Relaxed point defects in SiSe2 (I-42d)

Each is one defect in a periodic cell, named by the atoms that it adds and removes. Nearby atoms may have rearranged, and its site needn't be the most stable one. Unless it was free, the lattice is the bulk crystal's, which may come from another functional.

As in place of one Se atom (AsSe31Si16, charge +1), relaxed in HSE06:
48
Lattice="-11.5692 0 0 0 -11.5692 0 -5.7846 -5.7846 9.1689" pbc="T T T"
Si -11.534 -5.903 0.072
Se -1.543 -1.546 0.942
Se -4.471 -10.074 1.129
Se -4.414 -4.306 1.122
Se -7.107 -1.427 1.058
Se -1.175 -7.518 1.166
Se -7.096 -7.178 1.189
Se -10.274 -4.336 1.18
As -10.06 -10.853 1.608
Si -11.75 -2.892 2.138
Si -5.75 -2.833 2.22
Si -5.754 -8.619 2.327
Si -11.45 -8.94 2.447
Se -10.44 -12.887 3.327
Se -7.336 -4.084 3.297
Se -4.329 -13.084 3.418
Se -10.091 -7.405 3.431
Se -4.261 -7.323 3.449
Se -7.147 -9.964 3.528
Se -13.005 -4.218 3.468
Se -13.028 -10.113 3.578
Si -8.666 -14.236 4.445
Si -14.463 -8.695 4.646
Si -8.611 -8.622 4.648
Si -2.945 -2.901 4.583
Se -7.328 -12.869 5.629
Se -10.001 -4.145 5.606
Se -7.32 -7.095 5.729
Se -4.292 -4.373 5.682
Se -13.148 -13.083 5.759
Se -4.237 -10.163 5.772
Se -9.973 -10.05 5.803
Se -13.12 -7.223 5.76
Si -8.65 -5.59 6.807
Si -14.438 -11.59 6.905
Si -8.677 -11.55 6.918
Si -14.528 -5.808 6.859
Se -15.977 -7.236 7.877
Se -10.189 -6.905 7.862
Se -10.108 -12.924 8.026
Se -12.988 -10.231 8.015
Se -13.235 -15.957 8.114
Se -7.147 -15.954 8.061
Se -15.843 -12.956 8.074
Se -7.191 -10.322 8.124
Si -11.63 -17.231 9.132
Si -5.822 -5.947 9.116
Si -11.538 -11.556 9.166

As in place of one Se atom (AsSe31Si16, atomic moments summing to 0.5 μB), relaxed in HSE06:
48
Lattice="-11.5692 0 0 0 -11.5692 0 -5.7846 -5.7846 9.1689" pbc="T T T"
Si -5.814 -11.549 0.002
Si -5.786 -5.785 0.004
Si -0.006 -5.797 0.004
Se -1.325 -7.259 1.142
Se -10.241 -4.347 1.145
Se -4.455 -4.334 1.147
Se -7.138 -1.45 1.135
Se -1.357 -1.465 1.105
As -10.1 -10.244 1.246
Se -4.471 -10.12 1.154
Se -7.125 -7.226 1.159
Si -11.534 -8.693 2.296
Si -5.788 -8.663 2.312
Si -11.592 -2.892 2.266
Si -5.791 -2.882 2.286
Se -10.151 -13.103 3.409
Se -4.333 -13.116 3.423
Se -13.007 -10.017 3.44
Se -4.323 -7.339 3.448
Se -13.017 -4.23 3.433
Se -7.244 -4.209 3.434
Se -7.222 -9.984 3.484
Se -10.144 -7.306 3.476
Si -8.693 -14.433 4.567
Si -14.455 -8.692 4.591
Si -8.691 -8.641 4.603
Si -2.902 -2.898 4.574
Se -13.126 -13.041 5.733
Se -7.353 -12.998 5.714
Se -4.226 -10.151 5.728
Se -10.023 -10.111 5.735
Se -13.125 -7.24 5.734
Se -4.239 -4.354 5.709
Se -10.029 -4.314 5.715
Se -7.352 -7.212 5.756
Si -14.457 -11.592 6.879
Si -8.686 -11.559 6.877
Si -14.486 -5.808 6.865
Si -8.686 -5.744 6.877
Se -15.957 -7.157 7.944
Se -13.072 -16.013 8.035
Se -7.231 -15.994 8.03
Se -15.912 -12.924 8.03
Se -10.117 -12.903 8.031
Se -13.018 -10.242 8.02
Se -7.221 -10.237 8.018
Se -10.14 -7.08 8.016
Si -5.779 -5.792 9.147

As in place of one Se atom (AsSe31Si16, charge -1), relaxed in HSE06:
48
Lattice="-11.5692 0 0 0 -11.5692 0 -5.7846 -5.7846 9.1689" pbc="T T T"
Si -5.797 -5.787 -0.001
Si -0.018 -5.806 0.022
Si -11.499 -11.503 0.063
Se -4.46 -10.13 1.147
Se -7.133 -7.244 1.134
Se -10.246 -4.346 1.15
Se -4.461 -4.344 1.15
Se -1.334 -1.479 1.08
Se -7.136 -1.445 1.143
As -10.076 -10.131 1.152
Se -1.337 -7.213 1.198
Si -11.499 -8.742 2.231
Si -5.792 -8.677 2.297
Si -11.583 -2.87 2.267
Si -5.796 -2.886 2.289
Se -10.109 -13.112 3.405
Se -4.332 -13.123 3.421
Se -13.016 -10.005 3.426
Se -4.346 -7.34 3.437
Se -7.23 -4.225 3.44
Se -7.22 -9.998 3.466
Se -10.165 -7.327 3.483
Se -12.998 -4.21 3.455
Si -2.895 -14.458 4.586
Si -8.703 -8.655 4.575
Si -2.887 -8.687 4.567
Si -8.701 -2.896 4.575
Se -13.142 -13.003 5.732
Se -7.355 -13.035 5.731
Se -10.018 -10.142 5.714
Se -4.239 -10.118 5.734
Se -13.141 -7.224 5.711
Se -10.024 -4.352 5.715
Se -4.231 -4.331 5.73
Se -7.356 -7.25 5.754
Si -14.482 -11.562 6.885
Si -8.677 -11.567 6.869
Si -14.482 -5.8 6.883
Si -8.668 -5.771 6.892
Se -13.001 -16.02 7.987
Se -7.232 -16.023 8.039
Se -10.117 -12.898 8.033
Se -13.014 -10.226 8.018
Se -7.212 -10.244 8.001
Se -15.947 -7.123 7.973
Se -10.133 -7.112 8.019
Se -15.893 -12.911 8.051
Si -11.583 -5.783 9.16
